Relaxed structures: Fm-3m Cu(111) on I-4 BAsO4(100)

11 cells of Cu(111) on 2 of BAsO4(100), with [2-31] along [001]; the film is strained by +3.3% and −3.4% in the plane and +0.2% along its normal. The learned potential PET-MAD placed the film on the substrate, for up to three pairs of terminations. DFT then relaxed up to 6 Å on each side of the interface, with the rest of the substrate held and the rest of the film rigid, and the same atoms of each slab alone.

The interface (As18B18Cu66O72), relaxed in r2SCAN+rVV10:
174
Lattice="0 6.8046 0 -8.8945 0 0 0 0 46.08" pbc="T T F"
O -5.938 4.058 6.777
O -1.49 4.058 6.777
O -7.971 5.933 7.469
O -3.524 5.933 7.469
As -6.614 4.945 7.916
As -2.167 4.945 7.916
B -8.757 6.535 8.412
B -4.31 6.535 8.412
O -5.6 6.198 8.661
O -1.153 6.198 8.661
O -8.195 0.785 9.121
O -3.748 0.785 9.121
O -7.348 4.258 9.316
O -2.9 4.258 9.316
O -5.695 2.603 9.598
O -1.248 2.603 9.598
As -4.477 1.728 10.348
As -0.03 1.728 10.348
B -6.681 3.441 10.3
B -2.234 3.441 10.3
O -7.686 2.638 11.032
O -3.239 2.638 11.032
O -5.947 4.206 11.324
O -1.5 4.206 11.324
O -5.18 0.8 11.566
O -0.732 0.8 11.566
O -7.902 6.006 11.832
O -3.455 6.006 11.832
B -4.447 0 12.559
B 0 0 12.559
As -6.671 5.103 12.559
As -2.224 5.103 12.559
O -5.439 6.006 13.292
O -0.992 6.006 13.292
O -8.161 0.798 13.55
O -3.714 0.798 13.55
O -7.404 4.2 13.79
O -2.957 4.2 13.79
O -5.679 2.604 14.048
O -1.232 2.604 14.048
As -4.447 1.701 14.782
As 0 1.701 14.782
B -6.671 3.402 14.782
B -2.224 3.402 14.782
O -7.663 2.604 15.516
O -3.216 2.604 15.516
O -5.937 4.2 15.774
O -1.49 4.2 15.774
O -5.181 0.798 16.014
O -0.734 0.798 16.014
O -7.902 6.006 16.272
O -3.455 6.006 16.272
B -4.447 0 17.006
B 0 0 17.006
As -6.671 5.103 17.006
As -2.224 5.103 17.006
O -5.439 6.006 17.739
O -0.992 6.006 17.739
O -8.161 0.798 17.998
O -3.714 0.798 17.998
O -7.404 4.2 18.237
O -2.957 4.2 18.237
O -5.679 2.604 18.496
O -1.232 2.604 18.496
As -4.447 1.701 19.229
As 0 1.701 19.229
B -6.671 3.402 19.229
B -2.224 3.402 19.229
O -7.663 2.604 19.963
O -3.216 2.604 19.963
O -5.937 4.2 20.221
O -1.49 4.2 20.221
O -5.181 0.798 20.461
O -0.734 0.798 20.461
O -7.902 6.006 20.719
O -3.455 6.006 20.719
As -6.68 5.098 21.445
As -2.235 5.095 21.441
B -4.454 6.798 21.445
B -0.011 6.79 21.448
O -5.45 5.996 22.173
O -1.01 5.996 22.168
O -3.739 0.802 22.44
O -8.177 0.761 22.463
O -2.981 4.148 22.609
O -7.44 4.204 22.657
O -1.258 2.549 22.936
O -5.698 2.639 22.926
As -4.456 1.747 23.634
As -0.018 1.686 23.666
B -6.713 3.416 23.664
B -2.215 3.43 23.658
O -7.696 2.593 24.387
O -3.243 2.624 24.391
O -6.027 4.234 24.647
O -1.548 4.281 24.563
O -0.745 0.776 24.919
O -5.249 0.859 24.867
O -3.308 6.363 25.21
O -7.793 6.209 25.348
B -4.581 6.616 25.508
B -0.227 6.483 25.609
As -2.467 4.855 25.998
As -6.731 4.994 26.006
O -1.003 5.818 26.493
O -5.34 5.919 26.454
O -7.308 4.038 27.192
O -2.674 3.965 28.215
Cu -7.762 4.176 29.234
Cu -3.811 2.857 29.265
Cu -1.246 3.487 29.33
Cu -2.942 5.474 29.333
Cu -0.487 6.054 29.327
Cu -4.581 0.455 29.38
Cu -2.139 1.043 29.381
Cu -8.598 1.649 29.359
Cu -6.19 2.272 29.356
Cu -5.364 4.803 29.4
Cu -6.981 6.652 29.363
Cu -7.663 2.763 31.341
Cu -0.363 4.592 31.342
Cu -8.464 0.246 31.387
Cu -6.045 0.879 31.401
Cu -3.604 1.505 31.38
Cu -1.169 2.118 31.394
Cu -5.223 3.334 31.368
Cu -2.8 3.959 31.387
Cu -6.843 5.194 31.361
Cu -4.406 5.825 31.405
Cu -1.99 6.44 31.387
Cu -3.46 0.068 33.429
Cu -1.032 0.682 33.425
Cu -7.51 1.316 33.402
Cu -5.075 1.917 33.426
Cu -2.648 2.534 33.422
Cu -0.224 3.169 33.42
Cu -6.694 3.774 33.413
Cu -4.273 4.389 33.427
Cu -1.839 5.016 33.415
Cu -8.309 5.629 33.414
Cu -5.891 6.251 33.418
Cu -4.895 0.485 35.473
Cu -2.47 1.103 35.473
Cu -0.044 1.722 35.473
Cu -6.513 2.34 35.473
Cu -4.087 2.959 35.473
Cu -1.661 3.578 35.473
Cu -8.13 4.196 35.473
Cu -5.704 4.815 35.473
Cu -3.278 5.433 35.473
Cu -0.852 6.052 35.473
Cu -7.321 6.671 35.473
Cu -8.76 0.287 37.507
Cu -6.334 0.906 37.507
Cu -3.908 1.524 37.507
Cu -1.482 2.143 37.507
Cu -7.951 2.762 37.507
Cu -5.525 3.38 37.507
Cu -3.1 3.999 37.507
Cu -0.674 4.617 37.507
Cu -7.143 5.236 37.507
Cu -4.717 5.855 37.507
Cu -2.291 6.473 37.507
Cu -3.725 0.09 39.534
Cu -1.299 0.709 39.534
Cu -7.768 1.327 39.534
Cu -5.342 1.946 39.534
Cu -2.917 2.565 39.534
Cu -0.491 3.183 39.534
Cu -6.96 3.802 39.534
Cu -4.534 4.42 39.534
Cu -2.108 5.039 39.534
Cu -8.577 5.658 39.534
Cu -6.151 6.276 39.534

The strained slab of Fm-3m Cu(111) alone (Cu66), relaxed in r2SCAN+rVV10:
66
Lattice="0 6.8046 0 -8.8945 0 0 0 0 24" pbc="T T F"
Cu -4.67 0.491 6.896
Cu -2.245 1.11 6.895
Cu -8.714 1.728 6.895
Cu -6.288 2.346 6.895
Cu -3.862 2.965 6.895
Cu -1.437 3.584 6.895
Cu -7.905 4.202 6.895
Cu -5.479 4.821 6.895
Cu -3.053 5.44 6.896
Cu -0.627 6.059 6.896
Cu -7.096 6.677 6.895
Cu -8.538 0.295 8.929
Cu -6.112 0.914 8.929
Cu -3.686 1.532 8.929
Cu -1.261 2.151 8.929
Cu -7.73 2.77 8.929
Cu -5.304 3.388 8.928
Cu -2.879 4.006 8.928
Cu -0.453 4.625 8.928
Cu -6.921 5.244 8.928
Cu -4.495 5.862 8.928
Cu -2.069 6.481 8.929
Cu -3.522 0.106 10.967
Cu -1.096 0.724 10.968
Cu -7.564 1.343 10.968
Cu -5.138 1.962 10.967
Cu -2.713 2.58 10.967
Cu -0.287 3.199 10.968
Cu -6.756 3.818 10.967
Cu -4.33 4.436 10.967
Cu -1.905 5.055 10.967
Cu -8.373 5.673 10.967
Cu -5.948 6.292 10.967
Cu -4.955 0.529 13.016
Cu -2.53 1.148 13.016
Cu -0.104 1.766 13.016
Cu -6.573 2.385 13.016
Cu -4.147 3.003 13.016
Cu -1.721 3.622 13.016
Cu -8.19 4.241 13.016
Cu -5.764 4.859 13.016
Cu -3.338 5.478 13.016
Cu -0.912 6.096 13.016
Cu -7.381 6.715 13.016
Cu -8.82 0.332 15.05
Cu -6.394 0.95 15.05
Cu -3.968 1.569 15.05
Cu -1.542 2.188 15.05
Cu -8.011 2.806 15.05
Cu -5.585 3.425 15.05
Cu -3.16 4.043 15.05
Cu -0.734 4.662 15.05
Cu -7.203 5.28 15.05
Cu -4.777 5.899 15.05
Cu -2.351 6.518 15.05
Cu -3.785 0.135 17.077
Cu -1.359 0.753 17.077
Cu -7.828 1.372 17.077
Cu -5.402 1.99 17.077
Cu -2.977 2.609 17.077
Cu -0.551 3.228 17.077
Cu -7.02 3.846 17.077
Cu -4.594 4.465 17.077
Cu -2.168 5.083 17.077
Cu -8.637 5.702 17.077
Cu -6.211 6.321 17.077
